Relaxed structures from a DFT study of the aqueous cleavage of the Ge-Sn bond of GeH2(OH)-SnH3 (a cluster model of GeSn) by water; 3 further explicit waters

They can include metastable forms and fragments. Learned potentials proposed many of the starting structures.

The reactants' complex (1 Ge, 14 H, 5 O and 1 Sn atoms, singlet), relaxed in B3LYP-D4 in a continuum of water:
21
pbc="F F F"
O -0.473 1.874 -0.377
Ge -1.213 1.634 1.285
Sn -1.373 -0.92 1.84
O -1.378 -0.06 -2.088
O 0.582 -1.949 -1.929
O 2.203 1.57 -0.362
O 2.247 -1.12 0.07
H -0.815 1.197 -1.016
H -0.251 2.42 2.197
H -2.591 2.336 1.256
H -2.02 -1.796 0.516
H -2.385 -1.166 3.205
H 0.178 -1.56 2.211
H -2.147 -0.462 -1.655
H -0.676 -0.76 -2.048
H 1.112 -2.008 -2.739
H 1.218 -1.664 -1.223
H 2.55 2.112 0.363
H 1.221 1.733 -0.362
H 2.269 -0.133 -0.026
H 1.744 -1.278 0.885

The products' complex (1 Ge, 14 H, 5 O and 1 Sn atoms, singlet), relaxed in B3LYP-D4 in a continuum of water:
21
pbc="F F F"
O 1.931 -0.123 0.666
Ge 2.293 -0.81 -0.983
Sn -0.706 2.781 0.067
O -1.409 -1.446 -1.735
O 0.077 -1.394 2.189
O -2.221 -0.9 0.815
O 1.018 -0.262 -2.117
H 1.826 0.843 0.649
H 2.245 -2.321 -0.747
H 3.594 -0.199 -1.508
H -1.173 4.429 0.067
H 1.003 2.686 0.164
H -1.392 1.999 1.428
H -1.722 -1.266 -0.811
H -1.36 -2.412 -1.799
H 0.768 -0.907 1.671
H 0.104 -1.006 3.076
H -1.409 -1.059 1.362
H -2.368 0.057 0.876
H -1.247 2.026 -1.367
H 0.148 -0.714 -1.964

An intermediate (1 Ge, 14 H, 5 O and 1 Sn atoms, singlet), relaxed in B3LYP-D4 in a continuum of water:
21
pbc="F F F"
O -1.936 0.861 0.163
Ge -1.459 -0.03 1.645
Sn -0.257 -0.96 -2.399
O -0.419 3.133 -0.276
O 1.618 1.378 0.042
O 0.405 -0.218 1.539
O 1.21 -2.524 0.778
H -1.738 0.343 -0.655
H -1.953 -1.472 1.661
H -1.703 0.917 2.809
H 1.346 -0.142 -2.192
H 0.42 -2.503 -1.729
H 0.16 -1.462 -4.072
H -0.535 3.767 0.448
H 0.72 -1.159 1.257
H 1.62 0.894 -0.813
H 0.966 2.117 -0.092
H 0.925 0.48 0.927
H -1.065 2.41 -0.093
H 0.737 -3.247 1.221
H 0.938 -2.583 -0.169

An intermediate (1 Ge, 14 H, 5 O and 1 Sn atoms, singlet), relaxed in B3LYP-D4 in a continuum of water:
21
pbc="F F F"
O 1.649 0.642 1.296
Ge 1.235 2.176 0.42
Sn -2.364 0.122 2.225
O 2.176 -1.333 -0.486
O -0.099 1.742 -0.749
O -1.876 -1.755 -1.369
O 0.273 -0.487 -1.972
H 2.044 -0.675 0.247
H 0.688 3.204 1.409
H 2.449 2.518 -0.434
H -0.576 0.096 2.544
H -2.124 1.196 0.778
H -2.195 -1.351 1.173
H 0.87 0.356 1.832
H 2.006 -2.203 -0.092
H -0.929 1.561 -0.239
H 0.123 0.435 -1.543
H -1.803 -2.719 -1.453
H -2.015 -1.591 -0.403
H 1.042 -0.904 -1.425
H -0.573 -1.031 -1.76
